Relaxed point defects in TiP2 (Pnma)

Each is one defect in a periodic cell, named by the atoms that it adds and removes. Nearby atoms may have rearranged, and its site needn't be the most stable one. Unless it was free, the lattice is the bulk crystal's, which may come from another functional.

One interstitial He atom (HeP16Ti8), relaxed in r2SCAN with the lattice free:
25
Lattice="0 6.7578 0 6.2084 -3.3789 -0.0177 0.0238 16.8946 -8.3111" pbc="T T T"
P 3.788 14.332 -7.996
P 3.866 17.711 -7.956
P 5.624 12.63 -7.21
P 5.624 16.035 -7.21
Ti 1.405 17.711 -6.967
Ti 1.389 14.332 -6.925
Ti 4.523 10.954 -5.554
Ti 4.529 14.332 -5.604
P 2.519 12.639 -5.326
P 2.519 16.026 -5.326
P 0.718 10.954 -4.531
P 0.715 14.332 -4.495
P 5.423 5.897 -3.871
P 5.423 9.252 -3.871
P 3.701 7.575 -3.208
P 3.593 10.954 -3.05
Ti 1.585 5.854 -2.815
Ti 1.585 9.295 -2.815
Ti 4.697 2.511 -1.422
Ti 4.697 5.88 -1.422
He 2.58 7.575 -1.432
P 0.478 4.196 -1.171
P 0.351 7.575 -1.166
P 2.281 2.587 -0.302
P 2.281 5.804 -0.302
